Relaxed structures from a DFT study of Mn on Ru's site at the prismatic ⟨a⟩ edge dislocation in Ru (P63/mmc)

They can include metastable forms and reference structures, such as a clean host or a free molecule. Learned potentials proposed many of the starting structures, and made any amorphous part.

The defect in the dipole's cell (MnRu647, net moment 1.7 μB), relaxed in PBEsol with the first 420 atoms held:
648
Lattice="36.5623 0 0 1.2785 27.9945 0 0 0 8.4954" pbc="T T T"
Ru 16.396 1.511 0.001
Ru 13.59 1.647 0.001
Ru 35.95 1.571 0.001
Ru 2.203 1.706 0.001
Ru 5.069 1.844 0.001
Ru 10.767 1.772 0.001
Ru 7.897 1.909 0.001
Ru 20.654 3.629 0.001
Ru 17.89 3.741 0.001
Ru 31.65 3.666 0.001
Ru 34.426 3.784 0.001
Ru 0.657 3.914 0.001
Ru 15.121 3.865 0.001
Ru 12.313 3.998 0.001
Ru 3.474 4.056 0.001
Ru 9.509 4.143 0.001
Ru 6.395 4.243 0.001
Ru 22.066 5.915 0.001
Ru 24.777 5.869 0.001
Ru 27.488 5.876 0.001
Ru 30.207 5.932 0.001
Ru 19.352 6 0.001
Ru 32.933 6.026 0.001
Ru 16.627 6.112 0.001
Ru 35.669 6.143 0.001
Ru 13.882 6.231 0.001
Ru 1.887 6.271 0.001
Ru 4.671 6.44 0
Ru 8.126 6.424 0.002
Ru 11.076 6.373 0.001
Ru 23.445 8.224 0.001
Ru 26.122 8.202 0.002
Ru 28.802 8.229 0.001
Ru 20.774 8.295 0.001
Ru 31.477 8.304 0.001
Ru 18.115 8.397 0.001
Ru 34.137 8.417 0.001
Ru 15.479 8.521 0.001
Ru 36.764 8.554 0.001
Ru 2.775 8.739 0.001
Ru 12.884 8.674 0.001
Ru 5.314 8.927 0
Ru 10.343 8.872 0.001
Ru 7.816 8.973 0
Ru 24.787 10.545 0.002
Ru 27.44 10.544 0.001
Ru 22.142 10.601 0.001
Ru 30.089 10.6 0.002
Ru 19.509 10.702 0.001
Ru 32.725 10.705 0.001
Ru 16.89 10.828 0.001
Ru 35.343 10.842 0.001
Ru 1.378 11.002 0.001
Ru 14.286 10.968 0.001
Ru 11.699 11.111 0
Ru 3.963 11.15 0
Ru 9.12 11.232 0
Ru 6.54 11.268 0
Ru 20.863 13.015 0.002
Ru 18.256 13.143 0.001
Ru 33.964 13.14 0.001
Ru 15.657 13.281 0.001
Ru 36.562 13.297 0.001
Ru 2.6 13.446 0.001
Ru 13.059 13.422 0.001
Ru 10.453 13.534 0
Ru 5.211 13.555 0
Ru 7.834 13.588 0
Ru 17.01 15.596 0.001
Ru 1.245 15.732 0.001
Ru 14.404 15.726 0.001
Ru 3.868 15.844 0.001
Ru 11.784 15.834 0.001
Ru 6.508 15.903 0
Ru 9.151 15.898 0
Ru 15.769 18.034 0.001
Ru 2.503 18.141 0.001
Ru 13.133 18.141 0.001
Ru 5.159 18.216 0.001
Ru 7.822 18.243 0
Ru 10.483 18.217 0.001
Ru 14.523 20.439 0.001
Ru 3.776 20.514 0.001
Ru 11.845 20.524 0.001
Ru 6.469 20.566 0.001
Ru 9.158 20.57 0.001
Ru 15.982 22.708 0.001
Ru 2.343 22.786 0.001
Ru 13.249 22.813 0.001
Ru 5.077 22.868 0.001
Ru 7.804 22.904 0.001
Ru 10.526 22.884 0.001
Ru 3.651 25.136 0.001
Ru 14.694 25.067 0.001
Ru 6.417 25.216 0.001
Ru 9.171 25.229 0.001
Ru 11.925 25.176 0.001
Ru 16.175 27.292 0.001
Ru 2.173 27.36 0.001
Ru 13.38 27.418 0.001
Ru 4.981 27.483 0.001
Ru 10.567 27.534 0.001
Ru 7.786 27.562 0.001
Ru 14.957 0.839 2.125
Ru 0.827 0.902 2.125
Ru 3.659 1.037 2.125
Ru 12.157 0.965 2.125
Ru 6.496 1.134 2.125
Ru 9.307 1.102 2.125
Ru 19.245 2.928 2.125
Ru 16.472 3.05 2.125
Ru 33.07 2.978 2.125
Ru 35.86 3.106 2.125
Ru 2.108 3.243 2.125
Ru 13.678 3.187 2.125
Ru 10.872 3.315 2.124
Ru 4.968 3.399 2.125
Ru 7.934 3.515 2.124
Ru 23.413 5.112 2.125
Ru 26.134 5.093 2.125
Ru 28.861 5.13 2.125
Ru 20.689 5.183 2.125
Ru 31.595 5.213 2.125
Ru 17.957 5.288 2.125
Ru 34.339 5.323 2.125
Ru 0.541 5.446 2.125
Ru 15.217 5.404 2.125
Ru 12.43 5.527 2.125
Ru 3.346 5.568 2.125
Ru 6.318 5.638 2.125
Ru 9.603 5.611 2.124
Ru 24.779 7.427 2.125
Ru 27.469 7.432 2.125
Ru 22.092 7.472 2.125
Ru 30.161 7.484 2.125
Ru 19.414 7.556 2.125
Ru 32.845 7.577 2.125
Ru 16.748 7.666 2.125
Ru 35.508 7.695 2.125
Ru 1.57 7.84 2.125
Ru 14.112 7.795 2.125
Ru 4.108 8.04 2.125
Ru 6.596 8.019 2.122
Ru 11.534 7.96 2.124
Ru 9.025 8.075 2.125
Ru 23.453 9.779 2.125
Ru 26.115 9.755 2.125
Ru 28.778 9.782 2.125
Ru 20.803 9.855 2.125
Ru 31.433 9.858 2.125
Ru 18.169 9.961 2.125
Ru 34.069 9.974 2.125
Ru 15.552 10.085 2.125
Ru 36.681 10.11 2.125
Ru 12.957 10.219 2.124
Ru 2.706 10.267 2.124
Ru 5.28 10.43 2.124
Ru 10.38 10.374 2.124
Ru 7.823 10.495 2.124
Ru 24.786 12.099 2.125
Ru 22.152 12.162 2.125
Ru 19.533 12.269 2.125
Ru 32.691 12.267 2.125
Ru 16.926 12.399 2.125
Ru 35.298 12.409 2.125
Ru 14.328 12.541 2.125
Ru 1.331 12.571 2.125
Ru 3.927 12.704 2.124
Ru 11.735 12.678 2.124
Ru 6.529 12.803 2.124
Ru 9.135 12.777 2.124
Ru 18.28 14.714 2.125
Ru 15.679 14.852 2.125
Ru 36.534 14.86 2.125
Ru 2.579 14.997 2.124
Ru 13.073 14.981 2.124
Ru 5.198 15.096 2.124
Ru 7.83 15.126 2.124
Ru 10.457 15.081 2.124
Ru 17.046 17.167 2.125
Ru 1.212 17.295 2.125
Ru 14.427 17.294 2.125
Ru 3.847 17.399 2.124
Ru 11.796 17.395 2.124
Ru 6.497 17.454 2.124
Ru 9.149 17.451 2.124
Ru 15.822 19.598 2.125
Ru 2.46 19.695 2.125
Ru 13.163 19.7 2.124
Ru 5.136 19.769 2.124
Ru 7.815 19.795 2.124
Ru 10.493 19.772 2.124
Ru 14.585 21.995 2.125
Ru 3.73 22.066 2.125
Ru 6.45 22.121 2.124
Ru 9.16 22.127 2.124
Ru 11.872 22.081 2.124
Ru 2.289 24.333 2.125
Ru 16.049 24.255 2.125
Ru 5.052 24.422 2.124
Ru 10.537 24.442 2.125
Ru 13.284 24.367 2.125
Ru 7.796 24.463 2.124
Ru 17.544 26.485 2.125
Ru 14.748 26.611 2.125
Ru 37.363 26.559 2.125
Ru 3.606 26.682 2.125
Ru 11.949 26.733 2.125
Ru 6.4 26.777 2.125
Ru 9.174 26.795 2.124
Ru 16.396 1.511 4.249
Ru 13.59 1.647 4.249
Ru 35.95 1.571 4.249
Ru 2.203 1.706 4.249
Ru 5.069 1.844 4.248
Ru 10.767 1.772 4.249
Ru 7.897 1.909 4.248
Ru 20.654 3.629 4.249
Ru 17.89 3.741 4.249
Ru 31.65 3.666 4.249
Ru 34.426 3.784 4.249
Ru 0.657 3.914 4.249
Ru 15.121 3.864 4.249
Ru 12.313 3.998 4.249
Ru 3.474 4.056 4.248
Ru 9.509 4.143 4.249
Ru 6.395 4.243 4.249
Ru 22.066 5.915 4.249
Ru 24.777 5.869 4.249
Ru 27.488 5.876 4.249
Ru 30.207 5.932 4.249
Ru 19.352 6 4.249
Ru 32.933 6.026 4.249
Ru 16.627 6.112 4.249
Ru 35.669 6.143 4.249
Ru 13.882 6.231 4.248
Ru 1.887 6.271 4.248
Ru 4.671 6.439 4.248
Ru 8.126 6.424 4.25
Ru 11.076 6.373 4.249
Ru 23.445 8.224 4.249
Ru 26.122 8.202 4.249
Ru 28.802 8.229 4.249
Ru 20.774 8.295 4.249
Ru 31.477 8.304 4.249
Ru 18.115 8.397 4.249
Ru 34.137 8.417 4.249
Ru 15.479 8.521 4.249
Ru 36.764 8.554 4.249
Ru 2.775 8.739 4.248
Ru 12.884 8.674 4.248
Ru 5.314 8.927 4.248
Ru 10.343 8.872 4.249
Ru 7.816 8.973 4.247
Ru 24.787 10.545 4.249
Ru 27.44 10.544 4.249
Ru 22.142 10.601 4.249
Ru 30.089 10.6 4.249
Ru 19.509 10.702 4.249
Ru 32.725 10.705 4.249
Ru 16.89 10.828 4.249
Ru 35.343 10.842 4.249
Ru 1.378 11.002 4.248
Ru 14.286 10.968 4.249
Ru 11.699 11.111 4.248
Ru 3.963 11.15 4.248
Ru 9.12 11.232 4.248
Ru 6.54 11.268 4.248
Ru 20.863 13.015 4.249
Ru 18.256 13.143 4.249
Ru 33.964 13.14 4.249
Ru 15.657 13.281 4.249
Ru 36.562 13.297 4.249
Ru 2.6 13.446 4.248
Ru 13.059 13.422 4.248
Ru 10.453 13.534 4.248
Ru 5.211 13.555 4.248
Ru 7.834 13.588 4.248
Ru 17.01 15.596 4.249
Ru 1.245 15.732 4.248
Ru 14.404 15.726 4.248
Ru 3.868 15.844 4.248
Ru 11.784 15.834 4.248
Ru 6.508 15.903 4.248
Ru 9.151 15.898 4.248
Ru 15.769 18.034 4.249
Ru 2.503 18.141 4.248
Ru 13.133 18.141 4.248
Ru 5.159 18.216 4.248
Ru 7.822 18.243 4.248
Ru 10.483 18.217 4.248
Ru 14.523 20.439 4.248
Ru 3.776 20.514 4.248
Ru 11.845 20.524 4.248
Ru 6.469 20.566 4.248
Ru 9.158 20.57 4.248
Ru 15.982 22.708 4.249
Ru 2.343 22.786 4.249
Ru 13.249 22.813 4.248
Ru 5.077 22.868 4.248
Ru 7.804 22.904 4.248
Ru 10.526 22.884 4.248
Ru 3.651 25.136 4.249
Ru 14.694 25.067 4.249
Ru 6.417 25.216 4.248
Ru 9.171 25.229 4.248
Ru 11.925 25.176 4.248
Ru 16.175 27.292 4.249
Ru 2.173 27.36 4.249
Ru 13.38 27.418 4.249
Ru 4.981 27.483 4.249
Ru 10.567 27.534 4.248
Ru 7.786 27.562 4.248
Ru 14.957 0.839 6.372
Ru 0.827 0.902 6.372
Ru 3.659 1.037 6.372
Ru 12.157 0.965 6.373
Ru 6.496 1.134 6.372
Ru 9.307 1.102 6.372
Ru 19.245 2.928 6.373
Ru 16.472 3.05 6.373
Ru 33.07 2.978 6.373
Ru 35.86 3.106 6.372
Ru 2.108 3.243 6.372
Ru 13.678 3.187 6.373
Ru 10.872 3.315 6.372
Ru 4.968 3.399 6.372
Ru 7.934 3.515 6.372
Ru 23.413 5.112 6.373
Ru 26.134 5.093 6.373
Ru 28.861 5.13 6.373
Ru 20.689 5.183 6.373
Ru 31.595 5.213 6.373
Ru 17.957 5.288 6.373
Ru 34.339 5.323 6.372
Ru 0.541 5.446 6.372
Ru 15.217 5.404 6.373
Ru 12.43 5.527 6.373
Ru 3.346 5.568 6.373
Ru 6.318 5.638 6.373
Ru 9.602 5.611 6.372
Ru 24.779 7.427 6.373
Ru 27.469 7.432 6.373
Ru 22.092 7.472 6.373
Ru 30.161 7.484 6.373
Ru 19.414 7.556 6.373
Ru 32.845 7.577 6.372
Ru 16.748 7.666 6.373
Ru 35.508 7.695 6.373
Ru 1.57 7.84 6.373
Ru 14.112 7.795 6.372
Ru 4.108 8.04 6.372
Ru 6.596 8.019 6.37
Ru 11.534 7.96 6.372
Ru 9.025 8.075 6.372
Ru 23.453 9.779 6.373
Ru 26.115 9.755 6.373
Ru 28.778 9.782 6.373
Ru 20.803 9.855 6.373
Ru 31.433 9.858 6.373
Ru 18.169 9.961 6.373
Ru 34.069 9.974 6.373
Ru 15.552 10.085 6.372
Ru 36.681 10.11 6.372
Ru 12.957 10.219 6.372
Ru 2.706 10.267 6.372
Ru 5.28 10.43 6.371
Ru 10.38 10.374 6.372
Ru 7.823 10.495 6.371
Ru 24.786 12.099 6.373
Ru 22.152 12.162 6.373
Ru 19.533 12.269 6.373
Ru 32.691 12.267 6.373
Ru 16.926 12.399 6.372
Ru 35.298 12.409 6.372
Ru 14.328 12.541 6.372
Ru 1.331 12.571 6.372
Ru 3.927 12.704 6.372
Ru 11.735 12.678 6.372
Ru 6.529 12.803 6.371
Ru 9.135 12.777 6.371
Ru 18.28 14.714 6.372
Ru 15.679 14.852 6.372
Ru 36.534 14.86 6.372
Ru 2.579 14.997 6.372
Ru 13.073 14.981 6.372
Ru 5.198 15.096 6.371
Ru 7.83 15.126 6.372
Ru 10.457 15.081 6.371
Ru 17.046 17.167 6.372
Ru 1.212 17.295 6.372
Ru 14.427 17.294 6.372
Ru 3.847 17.399 6.372
Ru 11.796 17.395 6.372
Ru 6.497 17.454 6.372
Ru 9.149 17.451 6.372
Ru 15.822 19.598 6.372
Ru 2.46 19.695 6.372
Ru 13.163 19.7 6.372
Ru 5.136 19.769 6.372
Ru 7.815 19.795 6.372
Ru 10.493 19.772 6.372
Ru 14.585 21.995 6.372
Ru 3.73 22.066 6.372
Ru 6.45 22.121 6.372
Ru 9.16 22.127 6.372
Ru 11.872 22.081 6.372
Ru 2.289 24.333 6.372
Ru 16.049 24.255 6.372
Ru 5.052 24.422 6.372
Ru 10.537 24.442 6.372
Ru 13.284 24.367 6.372
Ru 7.796 24.463 6.372
Ru 17.544 26.485 6.372
Ru 14.748 26.611 6.372
Ru 37.363 26.559 6.372
Ru 3.606 26.682 6.372
Ru 11.949 26.733 6.372
Ru 6.4 26.777 6.372
Ru 9.174 26.795 6.372
Ru 24.764 1.205 0.001
Ru 27.538 1.221 0.001
Ru 21.985 1.267 0.001
Ru 30.329 1.31 0.001
Ru 19.19 1.385 0.001
Ru 33.135 1.437 0.001
Ru 26.142 3.535 0.001
Ru 23.401 3.555 0.001
Ru 28.888 3.575 0.001
Ru 23.48 12.917 0.001
Ru 26.106 12.873 0.001
Ru 28.739 12.902 0.002
Ru 31.357 13 0.001
Ru 24.807 15.23 0.002
Ru 27.409 15.193 0.002
Ru 22.205 15.32 0.001
Ru 30.009 15.295 0.002
Ru 32.607 15.425 0.001
Ru 19.611 15.455 0.001
Ru 35.201 15.589 0.001
Ru 26.126 17.521 0.002
Ru 23.565 17.628 0.001
Ru 28.662 17.563 0.002
Ru 31.233 17.725 0.001
Ru 20.985 17.777 0.001
Ru 18.388 17.91 0.001
Ru 33.82 17.886 0.001
Ru 36.431 18.025 0.001
Ru 24.931 19.919 0.001
Ru 29.839 19.949 0.001
Ru 22.417 20.042 0.001
Ru 27.378 20.105 0.002
Ru 19.83 20.201 0.001
Ru 32.37 20.152 0.001
Ru 17.191 20.329 0.001
Ru 34.991 20.303 0.001
Ru 1.092 20.423 0.001
Ru 24.337 22.387 0.002
Mn 27.512 22.447 0.001
Ru 30.592 22.419 0.001
Ru 21.511 22.47 0.001
Ru 33.379 22.549 0.001
Ru 18.723 22.591 0.001
Ru 36.157 22.675 0.001
Ru 25.959 24.519 0.002
Ru 28.955 24.569 0.001
Ru 23.073 24.682 0.002
Ru 31.813 24.749 0.001
Ru 20.256 24.809 0.001
Ru 17.468 24.944 0.001
Ru 34.636 24.888 0.001
Ru 37.428 25.02 0.001
Ru 24.622 26.907 0.001
Ru 27.438 26.864 0.001
Ru 21.78 27.03 0.001
Ru 30.267 26.953 0.001
Ru 33.106 27.09 0.001
Ru 18.98 27.157 0.001
Ru 35.919 27.226 0.001
Ru 26.152 0.437 2.125
Ru 23.365 0.471 2.126
Ru 28.952 0.511 2.125
Ru 20.558 0.579 2.125
Ru 31.762 0.634 2.125
Ru 17.762 0.704 2.125
Ru 34.576 0.769 2.125
Ru 22.013 2.823 2.125
Ru 24.769 2.77 2.125
Ru 27.522 2.783 2.125
Ru 30.288 2.86 2.125
Ru 27.429 12.095 2.125
Ru 30.068 12.155 2.125
Ru 26.104 14.411 2.126
Ru 28.727 14.443 2.126
Ru 23.487 14.466 2.125
Ru 20.879 14.575 2.125
Ru 31.337 14.55 2.125
Ru 33.938 14.7 2.125
Ru 27.401 16.732 2.122
Ru 24.824 16.772 2.125
Ru 29.978 16.843 2.126
Ru 22.243 16.887 2.125
Ru 19.654 17.029 2.125
Ru 32.561 16.994 2.125
Ru 35.158 17.155 2.125
Ru 26.135 19.036 2.125
Ru 23.603 19.128 2.125
Ru 28.634 19.066 2.128
Ru 31.173 19.245 2.126
Ru 21.059 19.323 2.124
Ru 33.739 19.441 2.125
Ru 18.461 19.474 2.125
Ru 36.363 19.583 2.125
Ru 22.866 21.625 2.128
Ru 25.833 21.576 2.106
Ru 29.154 21.571 2.094
Ru 32.038 21.714 2.13
Ru 20.059 21.765 2.125
Ru 17.312 21.883 2.125
Ru 34.82 21.856 2.125
Ru 1.002 21.973 2.125
Ru 27.495 23.762 2.113
Ru 24.438 23.854 2.124
Ru 30.448 23.921 2.124
Ru 21.624 23.999 2.125
Ru 18.819 24.13 2.125
Ru 33.268 24.081 2.127
Ru 36.07 24.213 2.125
Ru 26.026 26.107 2.125
Ru 28.865 26.146 2.123
Ru 23.171 26.226 2.126
Ru 20.347 26.348 2.125
Ru 31.72 26.284 2.126
Ru 34.546 26.423 2.125
Ru 24.765 1.205 4.249
Ru 27.538 1.221 4.249
Ru 21.984 1.268 4.249
Ru 30.33 1.312 4.249
Ru 19.19 1.385 4.249
Ru 33.135 1.437 4.249
Ru 26.142 3.536 4.249
Ru 23.401 3.555 4.249
Ru 28.888 3.575 4.249
Ru 23.479 12.918 4.249
Ru 26.106 12.872 4.249
Ru 28.738 12.901 4.249
Ru 31.357 13 4.249
Ru 24.804 15.225 4.249
Ru 27.409 15.198 4.249
Ru 22.204 15.32 4.249
Ru 30.011 15.29 4.249
Ru 32.607 15.426 4.249
Ru 19.61 15.454 4.249
Ru 35.201 15.588 4.249
Ru 26.121 17.513 4.249
Ru 23.563 17.626 4.249
Ru 28.662 17.561 4.249
Ru 31.233 17.725 4.249
Ru 20.984 17.778 4.249
Ru 18.387 17.91 4.249
Ru 33.819 17.888 4.249
Ru 36.431 18.025 4.249
Ru 24.921 19.927 4.248
Ru 22.409 20.037 4.249
Ru 27.361 19.981 4.25
Ru 29.835 19.964 4.249
Ru 32.372 20.149 4.249
Ru 19.829 20.2 4.249
Ru 17.191 20.328 4.249
Ru 34.991 20.303 4.249
Ru 1.091 20.423 4.249
Ru 24.363 22.39 4.249
Ru 27.537 22.387 4.249
Ru 30.548 22.423 4.248
Ru 21.509 22.47 4.249
Ru 33.383 22.55 4.249
Ru 18.724 22.59 4.249
Ru 36.155 22.675 4.249
Ru 25.979 24.515 4.25
Ru 28.951 24.583 4.249
Ru 23.074 24.679 4.249
Ru 31.809 24.743 4.249
Ru 20.258 24.81 4.249
Ru 17.468 24.944 4.248
Ru 34.636 24.889 4.249
Ru 37.428 25.02 4.249
Ru 24.62 26.908 4.249
Ru 27.439 26.868 4.249
Ru 21.781 27.03 4.249
Ru 30.27 26.956 4.249
Ru 33.104 27.089 4.249
Ru 18.98 27.157 4.249
Ru 35.919 27.226 4.249
Ru 26.152 0.437 6.374
Ru 23.365 0.471 6.373
Ru 28.952 0.511 6.373
Ru 20.558 0.579 6.373
Ru 31.762 0.634 6.373
Ru 17.762 0.704 6.372
Ru 34.576 0.769 6.373
Ru 22.013 2.823 6.373
Ru 24.769 2.77 6.373
Ru 27.522 2.783 6.373
Ru 30.287 2.86 6.373
Ru 27.429 12.095 6.373
Ru 30.068 12.154 6.373
Ru 26.104 14.411 6.372
Ru 28.727 14.443 6.372
Ru 23.487 14.466 6.373
Ru 20.879 14.575 6.373
Ru 31.337 14.55 6.373
Ru 33.938 14.7 6.373
Ru 27.401 16.732 6.376
Ru 24.824 16.772 6.373
Ru 29.978 16.843 6.373
Ru 22.243 16.888 6.373
Ru 19.654 17.029 6.373
Ru 32.561 16.994 6.373
Ru 35.158 17.155 6.373
Ru 26.135 19.036 6.374
Ru 23.603 19.128 6.372
Ru 28.633 19.066 6.369
Ru 31.173 19.245 6.372
Ru 21.059 19.323 6.374
Ru 33.739 19.441 6.373
Ru 18.461 19.474 6.373
Ru 36.364 19.583 6.373
Ru 22.865 21.625 6.369
Ru 25.833 21.575 6.391
Ru 29.155 21.571 6.407
Ru 32.037 21.714 6.368
Ru 20.059 21.765 6.373
Ru 17.312 21.883 6.373
Ru 34.82 21.856 6.373
Ru 1.002 21.973 6.372
Ru 27.495 23.762 6.384
Ru 24.438 23.854 6.373
Ru 30.448 23.921 6.375
Ru 21.624 23.999 6.372
Ru 18.819 24.13 6.372
Ru 33.268 24.081 6.371
Ru 36.07 24.213 6.373
Ru 26.026 26.107 6.373
Ru 28.865 26.146 6.375
Ru 23.171 26.226 6.371
Ru 20.347 26.348 6.372
Ru 31.72 26.284 6.372
Ru 34.546 26.423 6.373
